Relaxed surfaces of MnNi6O8 (Fm-3m)

Miller indices refer to the conventional cell with roughly a = 8.3 Å. A slab's termination, or an adsorbate's site, needn't be the most stable one. Unless it was free, the lattice is the bulk crystal's, which may come from another functional.

A (100) slab (2 Mn, 12 Ni and 16 O atoms, net moment 6 μB), relaxed in r2SCAN+U with the first 8 atoms held:
30
Lattice="5.8844 0 0 0 5.9007 0 0 0 20.7082" pbc="T T F"
O 0.029 0 5.862
O 2.971 0.001 6.143
O 0.022 2.949 6.137
Ni 1.442 1.421 6.153
Ni 4.498 1.418 6.162
Ni 1.437 4.483 6.16
Ni 4.492 4.476 6.155
O 2.967 2.952 6.252
Ni 2.955 0 8.189
O 1.613 1.602 8.193
O 4.301 1.602 8.193
Mn 2.959 2.95 8.167
Ni 0.016 2.95 8.19
O 1.613 4.298 8.196
O 4.301 4.298 8.191
O 2.949 2.949 10.078
O 2.946 0 10.273
Ni 1.491 1.487 10.28
Ni 4.41 1.485 10.281
O 0.011 2.95 10.278
Ni 1.491 4.413 10.281
Ni 4.409 4.415 10.28
O 0.005 0 10.393
Mn 5.88 0.001 12.227
Ni 2.937 0.001 12.348
O 1.314 1.322 12.33
O 4.558 1.325 12.337
Ni 5.875 2.951 12.347
O 1.314 4.579 12.331
O 4.558 4.577 12.335
